Relaxed structures: CsKNaP

In CsKNaP, every P atom was replaced by As or Sb. Each began in the structure of CsKNaP, and the atoms and the lattice relaxed within its symmetry.

CsKNaP (P-3m1), relaxed in PBEsol (VASP):
{"group": "P-3m1", "cell": {"a": 5.186, "c": 11.626}, "sites": [["Cs", "2d", "1/3", "2/3", 0.1108], ["K", "2d", "1/3", "2/3", 0.4233], ["Na", "2c", 0, 0, 0.2868], ["P", "2d", "1/3", "2/3", 0.7189]]}

CsKNaP (P-3m1), relaxed in LDA (SIESTA):
{"group": "P-3m1", "cell": {"a": 5.127, "c": 10.981}, "sites": [["Cs", "2d", "1/3", "2/3", 0.1014], ["K", "2d", "1/3", "2/3", 0.4223], ["Na", "2c", 0, 0, 0.283], ["P", "2d", "1/3", "2/3", 0.7251]]}

CsKNaAs (P-3m1), relaxed in PBEsol (VASP):
{"group": "P-3m1", "cell": {"a": 5.344, "c": 11.467}, "sites": [["As", "2d", "1/3", "2/3", 0.7263], ["Cs", "2d", "1/3", "2/3", 0.1019], ["K", "2d", "1/3", "2/3", 0.4219], ["Na", "2c", 0, 0, 0.2815]]}

CsKNaSb (P-3m1), relaxed in r2SCAN (GPAW):
{"group": "P-3m1", "cell": {"a": 5.697, "c": 11.857}, "sites": [["Cs", "2d", "1/3", "2/3", 0.0944], ["K", "2d", "1/3", "2/3", 0.4194], ["Na", "2c", 0, 0, 0.2808], ["Sb", "2d", "1/3", "2/3", 0.7286]]}

CsKNaAs (P-3m1), held on the lattice of CsKNaP, relaxed in PBEsol (VASP):
{"group": "P-3m1", "cell": {"a": 5.186, "c": 11.632}, "sites": [["As", "2d", "1/3", "2/3", 0.7236], ["Cs", "2d", "1/3", "2/3", 0.1039], ["K", "2d", "1/3", "2/3", 0.422], ["Na", "2c", 0, 0, 0.2828]]}

CsKNaAs (P-3m1), held on the lattice of CsKNaP, relaxed in r2SCAN-L (VASP):
{"group": "P-3m1", "cell": {"a": 5.17, "c": 12.385}, "sites": [["As", "2d", "1/3", "2/3", 0.7157], ["Cs", "2d", "1/3", "2/3", 0.1134], ["K", "2d", "1/3", "2/3", 0.4223], ["Na", "2c", 0, 0, 0.2858]]}

CsKNaAs (P-3m1), held on the lattice of CsKNaP, relaxed in LDA (SIESTA):
{"group": "P-3m1", "cell": {"a": 5.128, "c": 10.978}, "sites": [["As", "2d", "1/3", "2/3", 0.7276], ["Cs", "2d", "1/3", "2/3", 0.0968], ["K", "2d", "1/3", "2/3", 0.4216], ["Na", "2c", 0, 0, 0.2811]]}
